Relaxed structures from a DFT study of a neutral Te atom on Si's site in H-covered Si(001)-2×1

They can include metastable forms and reference structures, such as a clean host or a free molecule. Learned potentials proposed many of the starting structures, and made any amorphous part.

A slab (H48Si223Te), relaxed in r2SCAN+rVV10 with the first 64 atoms held:
272
Lattice="15.3748 0 0 0 15.3748 0 0 0 32.5" pbc="T T F"
H 1.133 1.922 6
H 2.711 1.922 6
H 4.977 1.922 6
H 6.554 1.922 6
H 8.82 1.922 6
H 10.398 1.922 6
H 12.664 1.922 6
H 14.242 1.922 6
H 1.133 5.766 6
H 2.711 5.766 6
H 4.977 5.766 6
H 6.554 5.766 6
H 8.82 5.766 6
H 10.398 5.766 6
H 12.664 5.766 6
H 14.242 5.766 6
H 1.133 9.609 6
H 2.711 9.609 6
H 4.977 9.609 6
H 6.554 9.609 6
H 8.82 9.609 6
H 10.398 9.609 6
H 12.664 9.609 6
H 14.242 9.609 6
H 1.133 13.453 6
H 2.711 13.453 6
H 4.977 13.453 6
H 6.554 13.453 6
H 8.82 13.453 6
H 10.398 13.453 6
H 12.664 13.453 6
H 14.242 13.453 6
Si 0 1.922 6.968
Si 3.844 1.922 6.968
Si 7.687 1.922 6.968
Si 11.531 1.922 6.968
Si 0 5.766 6.968
Si 3.844 5.766 6.968
Si 7.687 5.766 6.968
Si 11.531 5.766 6.968
Si 0 9.609 6.968
Si 3.844 9.609 6.968
Si 7.687 9.609 6.968
Si 11.531 9.609 6.968
Si 0 13.453 6.968
Si 3.844 13.453 6.968
Si 7.687 13.453 6.968
Si 11.531 13.453 6.968
Si 0 0 8.327
Si 3.844 0 8.327
Si 7.687 0 8.327
Si 11.531 0 8.327
Si 0 3.844 8.327
Si 3.844 3.844 8.327
Si 7.687 3.844 8.327
Si 11.531 3.844 8.327
Si 0 7.687 8.327
Si 3.844 7.687 8.327
Si 7.687 7.687 8.327
Si 11.531 7.687 8.327
Si 0 11.531 8.327
Si 3.844 11.531 8.327
Si 7.687 11.531 8.327
Si 11.531 11.531 8.327
Si 1.922 0 9.681
Si 5.766 0 9.685
Si 9.61 0 9.681
Si 13.453 0.002 9.679
Si 1.922 3.843 9.682
Si 5.766 3.842 9.688
Si 9.609 3.843 9.682
Si 13.453 3.844 9.687
Si 1.922 7.687 9.682
Si 5.766 7.687 9.688
Si 9.609 7.687 9.682
Si 13.453 7.687 9.687
Si 1.922 11.532 9.682
Si 5.766 11.532 9.687
Si 9.61 11.531 9.682
Si 13.453 11.532 9.687
Si 1.922 1.921 11.039
Si 5.766 1.92 11.049
Si 9.61 1.92 11.039
Si 13.453 1.918 11.043
Si 1.921 5.765 11.039
Si 5.766 5.764 11.049
Si 9.61 5.765 11.039
Si 13.453 5.765 11.049
Si 1.921 9.609 11.039
Si 5.766 9.61 11.049
Si 9.61 9.609 11.039
Si 13.453 9.609 11.048
Si 1.921 13.455 11.038
Si 5.765 13.455 11.048
Si 9.61 13.454 11.038
Si 13.452 13.46 11.04
Si 0.003 1.917 12.399
Si 3.838 1.919 12.403
Si 7.694 1.919 12.403
Si 11.529 1.918 12.399
Si 0.006 5.764 12.404
Si 3.838 5.763 12.403
Si 7.694 5.763 12.403
Si 11.525 5.765 12.404
Si 0.006 9.609 12.403
Si 3.838 9.61 12.402
Si 7.694 9.61 12.402
Si 11.526 9.609 12.403
Si 0 13.459 12.396
Si 3.837 13.456 12.402
Si 7.694 13.455 12.402
Si 11.53 13.459 12.397
Si 0 11.539 13.749
Si 0.011 0 13.765
Si 3.835 0 13.766
Si 7.697 -0.001 13.766
Si 11.521 0.001 13.765
Si 0.004 3.836 13.755
Si 3.833 3.84 13.76
Si 7.699 3.84 13.76
Si 11.527 3.837 13.756
Si 0.011 7.686 13.763
Si 3.832 7.687 13.759
Si 7.699 7.686 13.759
Si 11.521 7.687 13.764
Si 3.831 11.534 13.757
Si 7.699 11.534 13.757
Si 11.529 11.539 13.751
Si 1.924 0 15.148
Si 5.766 0 15.106
Si 9.608 0.001 15.148
Si 13.453 -0.001 15.104
Si 1.914 3.831 15.132
Si 5.766 3.836 15.099
Si 9.617 3.831 15.134
Si 13.453 3.84 15.103
Si 1.924 7.686 15.145
Si 5.766 7.685 15.095
Si 9.607 7.686 15.144
Si 13.453 7.684 15.104
Si 1.909 11.546 15.123
Si 5.766 11.538 15.093
Si 9.62 11.545 15.124
Si 13.453 11.529 15.101
Si 5.767 5.759 16.444
Si 5.766 9.614 16.436
Si 1.927 1.921 16.519
Si 5.766 1.922 16.461
Si 9.606 1.92 16.52
Si 13.454 1.921 16.456
Si 1.91 5.752 16.5
Si 9.623 5.753 16.501
Si 13.454 5.762 16.458
Si 1.904 9.626 16.488
Si 9.624 9.623 16.491
Si 13.452 9.606 16.457
Si 13.454 13.449 16.453
Si 1.925 13.453 16.514
Si 5.766 13.451 16.458
Si 9.608 13.451 16.514
Si 11.562 1.919 17.846
Si 15.346 1.92 17.845
Si 3.865 5.722 17.808
Si 7.667 5.722 17.811
Si 11.563 5.758 17.849
Si 15.346 5.76 17.849
Si 11.56 9.603 17.847
Si 15.345 9.605 17.846
Si 3.859 9.658 17.792
Si 7.669 9.654 17.798
Si 11.562 13.446 17.841
Si 15.346 13.447 17.842
Si 3.879 13.457 17.85
Si 3.881 1.921 17.856
Si 7.652 1.92 17.856
Si 7.654 13.456 17.851
Si 3.657 7.699 18.999
Si 7.867 7.696 19.013
Si 3.898 -0.001 19.219
Si 3.902 3.84 19.223
Si 7.632 3.84 19.222
Si 11.578 3.839 19.21
Si 15.331 3.84 19.209
Si 11.586 7.679 19.21
Si 15.32 7.682 19.21
Si 3.894 11.534 19.209
Si 7.64 11.533 19.212
Si 11.58 11.524 19.203
Si 15.329 11.526 19.204
Si 7.636 15.373 19.219
Si 11.575 15.368 19.199
Si 15.334 15.369 19.199
Si 1.925 3.838 20.475
Si 9.609 3.836 20.476
Si 1.893 7.678 20.493
Si 9.64 7.674 20.497
Si 1.923 11.525 20.468
Si 9.612 11.524 20.469
Si 1.924 15.37 20.469
Si 9.61 15.369 20.469
Si 13.455 15.364 20.642
Si 5.768 3.803 20.699
Si 13.455 3.836 20.662
Te 5.762 7.641 20.713
Si 13.453 7.68 20.661
Si 5.766 11.546 20.672
Si 13.454 11.523 20.658
Si 5.768 15.368 20.689
Si 1.922 1.915 21.797
Si 9.614 1.913 21.797
Si 9.601 5.747 21.818
Si 1.935 5.75 21.814
Si 1.93 9.608 21.801
Si 9.608 9.607 21.802
Si 1.921 13.446 21.789
Si 9.612 13.445 21.79
Si 13.456 1.902 22.039
Si 13.454 13.449 22.043
Si 5.769 1.908 22.103
Si 13.455 5.76 22.056
Si 13.455 9.6 22.053
Si 5.766 13.444 22.084
Si 5.771 9.821 22.273
Si 5.77 5.445 22.378
Si 0.098 1.903 23.279
Si 3.717 1.919 23.317
Si 7.821 1.917 23.318
Si 11.438 1.901 23.28
Si 0.106 5.753 23.298
Si 11.432 5.75 23.3
Si 0.109 9.601 23.292
Si 11.429 9.6 23.294
Si 0.103 13.447 23.28
Si 3.72 13.44 23.303
Si 7.813 13.438 23.304
Si 11.431 13.446 23.28
Si 3.685 5.719 23.394
Si 7.853 5.715 23.398
Si 3.693 9.615 23.359
Si 7.845 9.612 23.36
Si 0.649 3.815 24.53
Si 10.889 3.812 24.532
Si 0.691 7.679 24.529
Si 10.847 7.677 24.53
Si 0.677 11.532 24.519
Si 10.858 11.532 24.52
Si 0.702 15.363 24.509
Si 3.107 15.363 24.518
Si 8.428 15.36 24.519
Si 10.833 15.361 24.509
Si 3.045 3.797 24.582
Si 8.494 3.794 24.585
Si 3.097 7.677 24.563
Si 8.441 7.675 24.565
Si 3.077 11.546 24.553
Si 8.457 11.544 24.554
H 0.054 3.815 25.9
H 11.486 3.808 25.901
H 0.125 7.688 25.911
H 11.414 7.686 25.912
H 0.109 11.535 25.9
H 7.921 11.55 25.947
H 11.427 11.534 25.901
H 3.614 11.551 25.946
H 0.152 15.362 25.897
H 3.638 15.356 25.914
H 7.897 15.357 25.915
H 11.384 15.359 25.898
H 3.578 3.784 25.976
H 7.961 3.779 25.98
H 3.626 7.695 25.959
H 7.914 7.696 25.961

A slab (H48Si223Te), relaxed in r2SCAN+rVV10 with the first 64 atoms held:
272
Lattice="15.3748 0 0 0 15.3748 0 0 0 32.5" pbc="T T F"
H 1.133 1.922 6
H 2.711 1.922 6
H 4.977 1.922 6
H 6.554 1.922 6
H 8.82 1.922 6
H 10.398 1.922 6
H 12.664 1.922 6
H 14.242 1.922 6
H 1.133 5.766 6
H 2.711 5.766 6
H 4.977 5.766 6
H 6.554 5.766 6
H 8.82 5.766 6
H 10.398 5.766 6
H 12.664 5.766 6
H 14.242 5.766 6
H 1.133 9.609 6
H 2.711 9.609 6
H 4.977 9.609 6
H 6.554 9.609 6
H 8.82 9.609 6
H 10.398 9.609 6
H 12.664 9.609 6
H 14.242 9.609 6
H 1.133 13.453 6
H 2.711 13.453 6
H 4.977 13.453 6
H 6.554 13.453 6
H 8.82 13.453 6
H 10.398 13.453 6
H 12.664 13.453 6
H 14.242 13.453 6
Si 0 1.922 6.968
Si 3.844 1.922 6.968
Si 7.687 1.922 6.968
Si 11.531 1.922 6.968
Si 0 5.766 6.968
Si 3.844 5.766 6.968
Si 7.687 5.766 6.968
Si 11.531 5.766 6.968
Si 0 9.609 6.968
Si 3.844 9.609 6.968
Si 7.687 9.609 6.968
Si 11.531 9.609 6.968
Si 0 13.453 6.968
Si 3.844 13.453 6.968
Si 7.687 13.453 6.968
Si 11.531 13.453 6.968
Si 0 0 8.327
Si 3.844 0 8.327
Si 7.687 0 8.327
Si 11.531 0 8.327
Si 0 3.844 8.327
Si 3.844 3.844 8.327
Si 7.687 3.844 8.327
Si 11.531 3.844 8.327
Si 0 7.687 8.327
Si 3.844 7.687 8.327
Si 7.687 7.687 8.327
Si 11.531 7.687 8.327
Si 0 11.531 8.327
Si 3.844 11.531 8.327
Si 7.687 11.531 8.327
Si 11.531 11.531 8.327
Si 1.922 0 9.674
Si 5.765 0 9.686
Si 9.609 0 9.679
Si 13.453 0 9.686
Si 1.922 3.844 9.681
Si 5.765 3.844 9.688
Si 9.609 3.843 9.681
Si 13.453 3.843 9.688
Si 1.922 7.687 9.68
Si 5.766 7.687 9.688
Si 9.609 7.687 9.682
Si 13.453 7.687 9.689
Si 1.922 11.531 9.681
Si 5.765 11.531 9.688
Si 9.609 11.532 9.681
Si 13.453 11.531 9.688
Si 1.922 1.918 11.03
Si 5.766 1.921 11.049
Si 9.61 1.92 11.037
Si 13.453 1.92 11.049
Si 1.922 5.766 11.037
Si 9.609 5.765 11.038
Si 1.922 9.609 11.037
Si 9.609 9.61 11.038
Si 1.921 13.457 11.03
Si 5.765 13.454 11.049
Si 9.609 13.454 11.037
Si 13.453 13.453 11.049
Si 5.765 5.766 11.051
Si 13.453 5.766 11.051
Si 5.765 9.609 11.051
Si 13.453 9.609 11.051
Si 0.011 1.918 12.397
Si 3.833 1.918 12.398
Si 7.695 1.921 12.403
Si 11.525 1.92 12.402
Si 0.008 5.766 12.403
Si 3.835 5.766 12.403
Si 7.695 5.766 12.404
Si 11.523 5.765 12.404
Si 0.008 9.609 12.403
Si 3.836 9.609 12.403
Si 7.695 9.609 12.404
Si 11.523 9.609 12.404
Si 0.011 13.456 12.398
Si 3.832 13.457 12.397
Si 7.694 13.455 12.402
Si 11.524 13.454 12.403
Si 0.012 0 13.761
Si 3.832 0 13.761
Si 7.699 0 13.763
Si 11.52 0 13.763
Si 0.019 3.838 13.753
Si 3.826 3.839 13.754
Si 7.699 3.842 13.759
Si 11.522 3.842 13.758
Si 0.012 7.687 13.764
Si 3.832 7.688 13.764
Si 7.698 7.687 13.763
Si 11.52 7.687 13.763
Si 0.018 11.536 13.754
Si 3.825 11.537 13.753
Si 7.697 11.533 13.758
Si 11.52 11.533 13.759
Si 1.922 0 15.144
Si 5.765 0 15.097
Si 9.609 0 15.144
Si 13.454 0 15.097
Si 1.922 3.843 15.146
Si 5.758 3.833 15.083
Si 9.611 3.843 15.142
Si 13.462 3.833 15.083
Si 5.767 7.688 15.1
Si 9.609 7.687 15.148
Si 13.452 7.687 15.1
Si 1.921 11.532 15.146
Si 5.756 11.542 15.083
Si 9.608 11.532 15.141
Si 13.461 11.542 15.083
Si 1.922 7.687 15.151
Si 5.763 1.921 16.447
Si 13.457 1.92 16.447
Si 5.752 5.756 16.433
Si 13.469 5.755 16.433
Si 5.75 9.62 16.433
Si 13.466 9.619 16.433
Si 5.762 13.455 16.447
Si 13.455 13.454 16.447
Si 1.922 1.922 16.515
Si 9.61 1.925 16.515
Si 1.923 5.763 16.521
Si 9.611 5.76 16.516
Si 1.92 9.612 16.521
Si 9.608 9.614 16.516
Si 9.609 13.45 16.515
Si 1.922 13.453 16.515
Si 3.878 1.922 17.843
Si 7.651 1.919 17.839
Si 11.569 1.919 17.838
Si 15.341 1.92 17.844
Si 7.638 5.729 17.812
Si 11.583 5.729 17.812
Si 3.882 5.765 17.847
Si 15.339 5.762 17.847
Si 3.879 9.613 17.847
Si 7.635 9.646 17.812
Si 11.58 9.646 17.812
Si 15.337 9.609 17.847
Si 3.878 13.454 17.844
Si 7.65 13.456 17.838
Si 11.567 13.456 17.839
Si 15.34 13.453 17.843
Si 7.325 7.688 19.028
Si 11.894 7.687 19.027
Si 3.893 0 19.204
Si 7.636 0 19.201
Si 11.583 0 19.201
Si 15.325 0 19.204
Si 3.89 3.843 19.204
Si 7.629 3.836 19.201
Si 11.59 3.837 19.2
Si 15.331 3.841 19.204
Si 3.884 7.69 19.205
Si 15.334 7.685 19.205
Si 3.888 11.534 19.204
Si 7.628 11.538 19.2
Si 11.589 11.539 19.201
Si 15.329 11.532 19.204
Si 9.61 3.797 20.433
Te 9.609 7.688 20.432
Si 9.608 11.578 20.433
Si 1.922 0 20.463
Si 9.609 0 20.455
Si 1.923 3.843 20.466
Si 1.922 7.687 20.467
Si 1.921 11.532 20.466
Si 5.766 0 20.662
Si 13.453 0 20.662
Si 5.76 3.84 20.665
Si 13.459 3.84 20.665
Si 5.707 7.689 20.706
Si 13.512 7.686 20.706
Si 5.759 11.535 20.665
Si 13.459 11.535 20.665
Si 1.922 1.921 21.787
Si 9.61 1.91 21.787
Si 1.923 5.765 21.787
Si 1.921 9.61 21.787
Si 1.921 13.454 21.787
Si 9.609 13.464 21.786
Si 9.612 5.542 21.938
Si 9.607 9.835 21.936
Si 5.764 1.92 22.062
Si 13.455 1.92 22.063
Si 5.75 5.754 22.075
Si 13.468 5.753 22.078
Si 5.751 9.622 22.078
Si 13.468 9.621 22.076
Si 5.763 13.455 22.063
Si 13.455 13.455 22.062
Si 0.115 1.921 23.291
Si 3.73 1.92 23.291
Si 7.801 1.924 23.287
Si 11.418 1.923 23.286
Si 7.763 5.747 23.342
Si 11.457 5.743 23.347
Si 0.126 5.76 23.302
Si 3.72 5.76 23.301
Si 0.124 9.615 23.301
Si 3.718 9.615 23.302
Si 7.762 9.632 23.347
Si 11.455 9.628 23.342
Si 11.417 13.45 23.287
Si 0.114 13.455 23.291
Si 3.729 13.454 23.291
Si 7.801 13.451 23.286
Si 0.719 0 24.513
Si 3.125 0 24.513
Si 8.407 0 24.504
Si 10.811 -0.001 24.504
Si 0.722 3.836 24.521
Si 3.126 3.835 24.521
Si 8.402 3.823 24.55
Si 10.812 3.82 24.55
Si 0.719 7.688 24.519
Si 3.125 7.687 24.519
Si 8.407 7.688 24.517
Si 10.812 7.687 24.517
Si 0.718 11.539 24.521
Si 3.122 11.538 24.521
Si 8.406 11.554 24.55
Si 10.816 11.551 24.55
H 0.18 0.002 25.906
H 7.869 -0.001 25.896
H 11.349 0 25.897
H 0.176 3.836 25.911
H 3.671 3.834 25.911
H 7.852 3.79 25.94
H 11.36 3.78 25.94
H 0.179 7.687 25.911
H 3.665 7.687 25.911
H 7.887 7.687 25.916
H 11.331 7.688 25.916
H 0.172 11.541 25.911
H 3.668 11.538 25.911
H 7.858 11.595 25.941
H 11.366 11.585 25.94
H 3.664 15.373 25.905

A slab (H48Si223Te), relaxed in r2SCAN+rVV10 with the first 64 atoms held:
272
Lattice="15.3748 0 0 0 15.3748 0 0 0 32.5" pbc="T T F"
H 1.133 1.922 6
H 2.711 1.922 6
H 4.977 1.922 6
H 6.554 1.922 6
H 8.82 1.922 6
H 10.398 1.922 6
H 12.664 1.922 6
H 14.242 1.922 6
H 1.133 5.766 6
H 2.711 5.766 6
H 4.977 5.766 6
H 6.554 5.766 6
H 8.82 5.766 6
H 10.398 5.766 6
H 12.664 5.766 6
H 14.242 5.766 6
H 1.133 9.609 6
H 2.711 9.609 6
H 4.977 9.609 6
H 6.554 9.609 6
H 8.82 9.609 6
H 10.398 9.609 6
H 12.664 9.609 6
H 14.242 9.609 6
H 1.133 13.453 6
H 2.711 13.453 6
H 4.977 13.453 6
H 6.554 13.453 6
H 8.82 13.453 6
H 10.398 13.453 6
H 12.664 13.453 6
H 14.242 13.453 6
Si 0 1.922 6.968
Si 3.844 1.922 6.968
Si 7.687 1.922 6.968
Si 11.531 1.922 6.968
Si 0 5.766 6.968
Si 3.844 5.766 6.968
Si 7.687 5.766 6.968
Si 11.531 5.766 6.968
Si 0 9.609 6.968
Si 3.844 9.609 6.968
Si 7.687 9.609 6.968
Si 11.531 9.609 6.968
Si 0 13.453 6.968
Si 3.844 13.453 6.968
Si 7.687 13.453 6.968
Si 11.531 13.453 6.968
Si 0 0 8.327
Si 3.844 0 8.327
Si 7.687 0 8.327
Si 11.531 0 8.327
Si 0 3.844 8.327
Si 3.844 3.844 8.327
Si 7.687 3.844 8.327
Si 11.531 3.844 8.327
Si 0 7.687 8.327
Si 3.844 7.687 8.327
Si 7.687 7.687 8.327
Si 11.531 7.687 8.327
Si 0 11.531 8.327
Si 3.844 11.531 8.327
Si 7.687 11.531 8.327
Si 11.531 11.531 8.327
Si 5.765 -0.001 9.688
Si 1.921 3.844 9.683
Si 5.766 3.843 9.688
Si 9.609 3.843 9.682
Si 13.454 3.843 9.688
Si 1.921 7.688 9.683
Si 5.766 7.689 9.688
Si 9.609 7.689 9.682
Si 13.454 7.688 9.688
Si 1.92 11.533 9.68
Si 5.765 11.533 9.688
Si 9.608 11.533 9.682
Si 13.456 11.536 9.684
Si 1.92 15.373 9.68
Si 9.609 15.373 9.681
Si 13.456 15.37 9.684
Si 1.917 1.919 11.035
Si 5.764 1.92 11.047
Si 9.612 1.919 11.035
Si 13.463 1.914 11.038
Si 1.919 5.766 11.04
Si 5.764 5.766 11.049
Si 9.61 5.766 11.036
Si 1.917 9.613 11.035
Si 5.763 9.612 11.048
Si 9.61 9.612 11.036
Si 13.461 9.617 11.04
Si 1.919 13.453 11.039
Si 9.606 13.453 11.04
Si 13.452 5.766 11.05
Si 5.763 13.454 11.052
Si 13.451 13.453 11.051
Si 0.007 1.922 12.406
Si 3.83 1.914 12.395
Si 7.693 1.917 12.398
Si 11.539 1.906 12.383
Si 0.004 5.767 12.409
Si 3.836 5.767 12.405
Si 7.693 5.766 12.401
Si 11.522 5.766 12.404
Si 0.006 9.612 12.406
Si 3.83 9.62 12.397
Si 7.692 9.615 12.401
Si 11.535 9.625 12.385
Si 0.004 13.454 12.406
Si 3.833 13.454 12.405
Si 7.69 13.453 12.405
Si 11.521 13.453 12.405
Si 11.538 3.826 13.739
Si 11.536 7.705 13.742
Si 0.006 0.001 13.768
Si 3.826 0 13.766
Si 7.693 0.002 13.767
Si 11.519 -0.001 13.763
Si 0.01 3.843 13.769
Si 3.818 3.838 13.754
Si 7.696 3.838 13.755
Si 0.008 7.691 13.77
Si 3.817 7.696 13.755
Si 7.695 7.693 13.758
Si 0.006 11.533 13.768
Si 3.825 11.536 13.767
Si 7.692 11.531 13.768
Si 11.517 11.533 13.764
Si 13.448 0.001 15.105
Si 5.756 3.809 15.077
Si 9.628 3.795 15.097
Si 13.45 3.843 15.106
Si 5.755 7.725 15.078
Si 9.626 7.733 15.102
Si 13.449 7.693 15.107
Si 5.757 11.537 15.105
Si 9.604 11.536 15.148
Si 13.447 11.534 15.106
Si 5.758 15.371 15.104
Si 9.606 15.37 15.145
Si 1.916 0.002 15.152
Si 1.92 3.846 15.156
Si 1.919 7.693 15.156
Si 1.916 11.536 15.153
Si 5.538 5.765 16.315
Si 9.903 5.76 16.287
Si 1.911 1.924 16.523
Si 5.748 1.914 16.458
Si 9.604 1.915 16.515
Si 13.448 1.922 16.456
Si 1.908 5.77 16.525
Si 13.467 5.768 16.453
Si 1.91 9.615 16.525
Si 5.749 9.619 16.459
Si 9.6 9.617 16.518
Si 13.447 9.613 16.457
Si 1.914 13.456 16.524
Si 5.756 13.456 16.462
Si 9.602 13.454 16.52
Si 13.445 13.456 16.458
Si 7.642 1.881 17.833
Si 11.557 1.922 17.846
Si 11.555 9.616 17.847
Si 7.639 9.661 17.838
Si 11.556 13.456 17.848
Si 3.862 1.922 17.856
Si 15.331 1.924 17.854
Si 3.83 5.772 17.887
Te 7.673 5.78 17.858
Si 11.611 5.769 17.863
Si 15.338 5.77 17.86
Si 3.863 9.618 17.858
Si 15.33 9.614 17.855
Si 3.868 13.457 17.855
Si 7.646 13.458 17.851
Si 15.332 13.456 17.854
Si 3.878 0.002 19.219
Si 11.568 0.003 19.209
Si 15.315 0.004 19.215
Si 3.87 3.84 19.224
Si 11.571 3.843 19.211
Si 15.313 3.845 19.215
Si 3.869 7.703 19.228
Si 11.569 7.696 19.212
Si 15.311 7.694 19.217
Si 3.876 11.539 19.221
Si 7.623 11.549 19.224
Si 11.567 11.536 19.211
Si 15.314 11.534 19.216
Si 7.625 15.368 19.222
Si 7.61 3.606 19.39
Si 7.607 7.958 19.415
Si 1.907 0.005 20.479
Si 9.6 0.006 20.472
Si 1.901 3.845 20.485
Si 9.628 3.837 20.506
Si 1.899 7.699 20.488
Si 9.629 7.708 20.513
Si 1.906 11.536 20.479
Si 9.599 11.534 20.474
Si 5.748 0.008 20.679
Si 13.438 0.005 20.668
Si 5.706 3.834 20.723
Si 13.439 3.846 20.672
Si 5.701 7.717 20.733
Si 13.437 7.695 20.673
Si 5.746 11.536 20.681
Si 13.437 11.535 20.668
Si 1.908 1.923 21.81
Si 9.604 1.912 21.818
Si 1.903 5.772 21.803
Si 9.59 5.771 21.806
Si 1.906 9.622 21.814
Si 9.609 9.632 21.825
Si 1.901 13.458 21.802
Si 9.593 13.458 21.794
Si 5.734 1.911 22.105
Si 13.438 1.924 22.07
Si 5.739 5.773 22.096
Si 13.434 5.771 22.065
Si 5.731 9.636 22.112
Si 13.437 9.618 22.072
Si 5.74 13.459 22.078
Si 13.431 13.458 22.062
Si 0.093 1.927 23.303
Si 3.7 1.916 23.334
Si 7.786 1.927 23.31
Si 11.414 1.919 23.318
Si 0.089 5.772 23.302
Si 3.701 5.772 23.319
Si 7.783 5.773 23.311
Si 11.404 5.77 23.303
Si 0.091 9.62 23.306
Si 3.696 9.631 23.341
Si 7.787 9.62 23.312
Si 11.419 9.627 23.327
Si 0.083 13.461 23.296
Si 3.702 13.458 23.313
Si 7.783 13.459 23.298
Si 11.401 13.459 23.296
Si 0.68 0.002 24.526
Si 8.394 0.002 24.525
Si 3.094 3.848 24.538
Si 8.394 3.849 24.528
Si 10.8 3.848 24.525
Si 0.69 3.85 24.525
Si 0.688 7.694 24.525
Si 3.092 7.696 24.54
Si 8.395 7.696 24.528
Si 10.802 7.693 24.526
Si 0.675 11.547 24.53
Si 8.396 11.543 24.528
Si 10.804 11.548 24.537
Si 3.077 11.552 24.549
Si 3.083 15.37 24.543
Si 10.8 15.372 24.53
H 0.128 0 25.913
H 0.145 3.851 25.915
H 3.626 3.855 25.933
H 7.855 3.855 25.921
H 11.337 3.857 25.918
H 0.143 7.691 25.915
H 3.622 7.685 25.935
H 7.859 7.688 25.921
H 11.336 7.676 25.92
H 0.118 11.552 25.916
H 3.612 11.561 25.943
H 7.854 11.552 25.92
H 11.337 11.574 25.931
H 3.617 15.36 25.937
H 7.853 15.373 25.916
H 11.335 15.355 25.924
